Relaxed structures: Pnma FeB(110) on Fm-3m PbS(100)

2 cells of FeB(110) on 3 of PbS(100), with [001] along [011]; the film is strained by +3.3% and +1.6% in the plane and −2.7% along its normal. The learned potential PET-MAD placed the film on the substrate, for up to three pairs of terminations. DFT then relaxed up to 6 Å on each side of the interface, with the rest of the substrate held and the rest of the film rigid, and the same atoms of each slab alone.

The strained slab of Pnma FeB(110) alone (36 B and 36 Fe atoms), relaxed in r2SCAN+rVV10:
72
Lattice="4.2033 0 0 0 12.6099 0 0 0 24" pbc="T T F"
Fe 3.914 0.335 6.641
Fe 3.914 6.64 6.641
B 1.832 5.997 6.828
B 1.832 12.302 6.828
B 4.023 2.344 7.017
B 4.023 8.649 7.017
Fe 1.877 1.686 7.42
Fe 1.877 7.991 7.42
Fe 0.934 4.131 7.732
Fe 0.934 10.436 7.732
B 3.057 3.423 7.936
B 3.057 9.728 7.936
B 0.901 6.194 8.285
B 0.901 12.499 8.285
Fe 2.971 5.492 8.606
Fe 2.971 11.797 8.606
Fe 3.948 1.618 9.058
Fe 3.948 7.923 9.058
B 1.837 0.931 9.378
B 1.837 7.236 9.378
B 3.913 3.727 9.509
B 3.913 10.032 9.509
Fe 1.881 3.04 9.89
Fe 1.881 9.345 9.89
Fe 0.862 5.468 10.268
Fe 0.862 11.773 10.268
B 3.014 4.761 10.629
B 3.014 11.067 10.629
B 0.908 1.282 10.823
B 0.908 7.587 10.823
Fe 2.962 0.565 11.182
Fe 2.962 6.87 11.182
Fe 3.974 3.027 11.552
Fe 3.974 9.332 11.552
B 1.854 2.323 11.911
B 1.854 8.628 11.911
B 3.955 5.125 12.089
B 3.955 11.43 12.089
Fe 1.872 4.421 12.448
Fe 1.872 10.726 12.448
Fe 0.872 0.571 12.804
Fe 0.872 6.876 12.804
B 2.992 6.172 13.162
B 2.992 12.477 13.162
B 0.891 2.669 13.341
B 0.891 8.974 13.341
Fe 2.974 1.965 13.7
Fe 2.974 8.27 13.7
Fe 3.974 4.419 14.056
Fe 3.974 10.724 14.056
B 1.854 3.715 14.414
B 1.854 10.02 14.414
B 3.955 0.212 14.593
B 3.955 6.517 14.593
Fe 1.872 5.813 14.952
Fe 1.872 12.118 14.952
Fe 0.872 1.963 15.307
Fe 0.872 8.268 15.307
B 2.992 1.259 15.666
B 2.992 7.564 15.666
B 0.891 4.061 15.845
B 0.891 10.366 15.845
Fe 2.974 3.357 16.203
Fe 2.974 9.662 16.203
Fe 3.974 5.812 16.559
Fe 3.974 12.117 16.559
B 1.854 5.108 16.918
B 1.854 11.413 16.918
B 3.955 1.605 17.097
B 3.955 7.91 17.097
Fe 1.872 0.901 17.455
Fe 1.872 7.206 17.455

The interface (36 B, 36 Fe, 24 Pb and 24 S atoms), relaxed in r2SCAN+rVV10:
120
Lattice="4.2033 0 0 0 12.6099 0 0 0 48" pbc="T T F"
Pb 2.106 2.104 7.124
Pb 2.106 6.307 7.124
Pb 2.106 10.511 7.124
S 0.006 0.008 7.17
S 0.006 4.211 7.17
S 0.006 8.414 7.17
S 2.107 2.099 9.902
Pb 0.003 4.201 9.945
S 2.107 6.302 9.902
Pb 0.003 8.404 9.945
S 2.107 10.505 9.902
Pb 0.003 12.607 9.945
S 0 0 13.054
Pb 2.102 2.102 13.054
S 0 4.203 13.054
Pb 2.102 6.305 13.054
S 0 8.407 13.054
Pb 2.102 10.508 13.054
Pb 0 0 16.026
S 2.102 2.102 16.026
Pb 0 4.203 16.026
S 2.102 6.305 16.026
Pb 0 8.407 16.026
S 2.102 10.508 16.026
S 0 0 18.999
Pb 2.102 2.102 18.999
S 0 4.203 18.999
Pb 2.102 6.305 18.999
S 0 8.407 18.999
Pb 2.102 10.508 18.999
Pb 0 0 21.971
S 2.102 2.102 21.971
Pb 0 4.203 21.971
S 2.102 6.305 21.971
Pb 0 8.407 21.971
S 2.102 10.508 21.971
S 4.173 0.011 24.799
Pb 2.216 2.013 24.837
S 4.158 4.219 24.83
Pb 2.222 6.225 24.77
S 4.145 8.461 24.77
Pb 2.172 10.491 24.866
Pb 0.78 7.282 27.689
Pb 1.38 3.628 28.091
S 3.285 1.448 28.215
S 3.086 9.421 28.396
Pb 1.06 11.922 28.636
S 2.9 5.911 29.016
B 0.041 8.788 29.732
B 4.005 2.324 29.756
Fe 2.048 8.075 30.134
Fe 2.016 1.708 30.234
Fe 3 4.093 30.617
Fe 3.062 10.418 30.583
B 0.848 3.411 30.689
B 0.929 9.789 30.79
B 3.054 6.208 30.936
B 3.036 12.482 31.012
Fe 0.953 11.832 31.386
Fe 0.953 5.477 31.484
Fe 4.13 1.616 31.745
Fe 4.162 7.933 31.724
B 2.085 7.202 32.038
B 2.067 0.911 32.082
B 4.186 3.728 32.265
B 4.193 10.064 32.275
Fe 2.022 9.338 32.63
Fe 2.001 3.026 32.664
Fe 3.042 5.464 33.022
Fe 3.029 11.779 33.047
B 0.906 4.743 33.404
B 0.906 11.093 33.383
B 2.985 7.574 33.527
B 2.999 1.266 33.553
Fe 0.943 0.561 33.924
Fe 0.94 6.868 33.914
Fe 4.113 3.007 34.277
Fe 4.131 9.318 34.277
B 2.064 2.303 34.645
B 2.08 8.608 34.637
B 4.154 5.108 34.844
B 4.154 11.413 34.844
Fe 2.034 4.404 35.203
Fe 2.034 10.709 35.203
Fe 3.034 0.553 35.558
Fe 3.034 6.858 35.558
B 0.914 6.154 35.917
B 0.914 12.459 35.917
B 3.015 2.651 36.096
B 3.015 8.956 36.096
Fe 0.932 1.947 36.455
Fe 0.932 8.252 36.455
Fe 4.136 4.402 36.81
Fe 4.136 10.707 36.81
B 2.053 3.698 37.169
B 2.053 10.003 37.169
B 4.154 0.195 37.348
B 4.154 6.5 37.348
Fe 2.034 5.796 37.706
Fe 2.034 12.101 37.706
Fe 3.034 1.945 38.062
Fe 3.034 8.25 38.062
B 0.914 1.242 38.421
B 0.914 7.547 38.421
B 3.015 4.043 38.599
B 3.015 10.348 38.599
Fe 0.932 3.34 38.958
Fe 0.932 9.645 38.958
Fe 4.136 5.794 39.314
Fe 4.136 12.099 39.314
B 2.053 5.09 39.673
B 2.053 11.395 39.673
B 4.154 1.587 39.851
B 4.154 7.892 39.851
Fe 2.034 0.883 40.21
Fe 2.034 7.188 40.21
Fe 3.034 3.338 40.566
Fe 3.034 9.643 40.566
B 0.914 2.634 40.924
B 0.914 8.939 40.924

The strained slab of Pnma FeB(110) alone (36 B and 36 Fe atoms), relaxed in r2SCAN+rVV10:
72
Lattice="4.2033 0 0 0 12.6099 0 0 0 25.6" pbc="T T F"
B 4.048 2.468 7.296
B 4.048 8.773 7.296
Fe 2.096 1.784 7.622
Fe 2.096 8.089 7.622
B 0.928 3.521 8.053
Fe 3.026 4.112 8.057
B 0.928 9.825 8.053
Fe 3.026 10.417 8.057
B 3.019 6.185 8.389
B 3.019 12.49 8.389
Fe 0.96 5.533 8.808
Fe 0.96 11.838 8.808
Fe 4.183 1.608 9.165
Fe 4.183 7.913 9.165
B 2.093 0.911 9.513
B 2.093 7.216 9.513
B 0.032 3.76 9.684
B 0.032 10.065 9.684
Fe 2.039 3.05 10.074
Fe 2.039 9.355 10.074
Fe 3.053 5.49 10.452
Fe 3.053 11.795 10.452
B 0.921 4.788 10.807
B 0.921 11.093 10.807
B 3.023 1.284 10.968
B 3.023 7.589 10.968
Fe 0.962 0.582 11.353
Fe 0.962 6.886 11.353
Fe 4.145 3.035 11.698
Fe 4.145 9.34 11.698
B 2.092 2.328 12.06
B 2.092 8.633 12.06
B 4.179 5.135 12.263
B 4.179 11.44 12.263
Fe 2.058 4.431 12.622
Fe 2.058 10.736 12.622
Fe 3.059 0.581 12.978
Fe 3.059 6.886 12.978
B 0.938 6.182 13.337
B 0.938 12.487 13.337
B 3.04 2.679 13.515
B 3.04 8.984 13.515
Fe 0.957 1.975 13.874
Fe 0.957 8.28 13.874
Fe 4.16 4.429 14.23
Fe 4.16 10.734 14.23
B 2.077 3.725 14.588
B 2.077 10.03 14.588
B 4.179 0.222 14.767
B 4.179 6.527 14.767
Fe 2.058 5.823 15.126
Fe 2.058 12.128 15.126
Fe 3.059 1.973 15.482
Fe 3.059 8.278 15.482
B 0.938 1.269 15.84
B 0.938 7.574 15.84
B 3.04 4.071 16.019
B 3.04 10.376 16.019
Fe 0.957 3.367 16.378
Fe 0.957 9.672 16.378
Fe 4.16 5.822 16.733
Fe 4.16 12.126 16.733
B 2.077 5.118 17.092
B 2.077 11.422 17.092
B 4.179 1.615 17.271
B 4.179 7.92 17.271
Fe 2.058 0.911 17.629
Fe 2.058 7.216 17.629
Fe 3.059 3.365 17.985
Fe 3.059 9.67 17.985
B 0.938 2.661 18.344
B 0.938 8.966 18.344
